Relaxed structures: P4/nmm PrOI(001) on Pnnm FeAs2(101)

2 cells of PrOI(001) on 1 of FeAs2(101), with [1-10] along [010]; the film is strained by +2.9% and +2.5% in the plane and +1.6% along its normal. The learned potential PET-MAD placed the film on the substrate, for up to three pairs of terminations. DFT then relaxed up to 6 Å on each side of the interface, with the rest of the substrate held and the rest of the film rigid, and the same atoms of each slab alone.

The interface (36 As, 18 Fe, 8 I, 8 O and 8 Pr atoms), relaxed in r2SCAN+rVV10:
78
Lattice="5.9521 0 0 0 5.9724 0 0 0 51.84" pbc="T T F"
As 0.867 1.219 6.609
As 2.109 4.206 6.603
Fe 2.918 2.101 7.034
Fe 0.061 5.087 7.031
As 5.118 2.955 7.18
As 3.812 5.944 7.18
As 2.159 2.828 9.047
As 0.819 5.809 9.047
Fe 2.988 0.652 9.48
Fe 5.941 3.637 9.482
As 5.124 1.507 9.884
As 3.806 4.496 9.885
As 2.158 1.445 11.522
As 0.818 4.431 11.522
Fe 0 2.266 11.97
Fe 2.976 5.252 11.97
As 5.134 0.1 12.419
As 3.794 3.087 12.419
As 2.158 0.072 14.035
As 0.818 3.058 14.035
Fe 0 0.893 14.483
Fe 2.976 3.879 14.483
As 3.794 1.714 14.932
As 5.134 4.7 14.932
As 0.818 1.685 16.548
As 2.158 4.671 16.548
Fe 2.976 2.506 16.996
Fe 0 5.492 16.996
As 3.794 0.341 17.445
As 5.134 3.327 17.445
As 0.818 0.312 19.061
As 2.158 3.298 19.061
Fe 2.976 1.133 19.509
Fe 0 4.119 19.509
As 5.134 1.954 19.958
As 3.794 4.94 19.958
As 2.158 1.925 21.574
As 0.818 4.911 21.574
Fe 0 2.746 22.022
Fe 2.976 5.732 22.022
As 5.134 0.581 22.471
As 3.794 3.567 22.471
As 2.152 0.534 24.084
As 0.824 3.52 24.083
Fe 0.011 1.365 24.535
Fe 2.965 4.352 24.534
As 3.794 2.167 24.982
As 5.132 5.155 24.98
As 0.849 2.134 26.634
As 2.129 5.121 26.634
Fe 5.911 0.02 26.999
Fe 3.017 3.006 26.997
As 3.753 0.811 27.395
As 5.172 3.799 27.381
I 0.162 0.524 29.683
I 2.824 3.512 29.684
Pr 2.986 0.509 31.441
Pr 5.951 3.495 31.443
O 1.491 1.996 32.587
O 4.47 1.995 32.563
O 1.493 4.982 32.588
O 4.467 4.982 32.563
Pr 0.004 0.502 33.706
Pr 2.98 3.488 33.706
I 2.979 0.494 35.569
I 0.003 3.481 35.569
I 0.002 0.497 38.981
I 2.978 3.483 38.981
Pr 2.979 0.499 40.847
Pr 0.003 3.486 40.847
O 1.493 1.992 42.008
O 4.469 1.995 42.005
O 1.493 4.981 42.005
O 4.469 4.978 42.008
Pr 0.006 0.504 43.16
Pr 2.982 3.49 43.16
I 2.98 0.496 45.056
I 0.004 3.482 45.056

The strained slab of P4/nmm PrOI(001) alone (8 I, 8 O and 8 Pr atoms), relaxed in r2SCAN+rVV10:
24
Lattice="5.9521 0 0 0 5.9724 0 0 0 28.8" pbc="T T F"
I 5.948 0.395 6.72
I 2.972 3.381 6.72
Pr 2.972 0.398 8.576
Pr 5.948 3.384 8.576
O 1.484 1.89 9.703
O 4.46 1.89 9.703
O 1.484 4.876 9.703
O 4.46 4.876 9.703
Pr 5.948 0.398 10.83
Pr 2.972 3.384 10.83
I 2.971 0.39 12.693
I 5.947 3.377 12.693
I 5.946 0.393 16.105
I 2.97 3.379 16.105
Pr 2.971 0.395 17.971
Pr 5.947 3.381 17.971
O 1.485 1.888 19.132
O 4.461 1.891 19.129
O 1.485 4.877 19.129
O 4.461 4.874 19.132
Pr 5.95 0.4 20.284
Pr 2.974 3.386 20.284
I 2.972 0.392 22.18
I 5.948 3.378 22.18
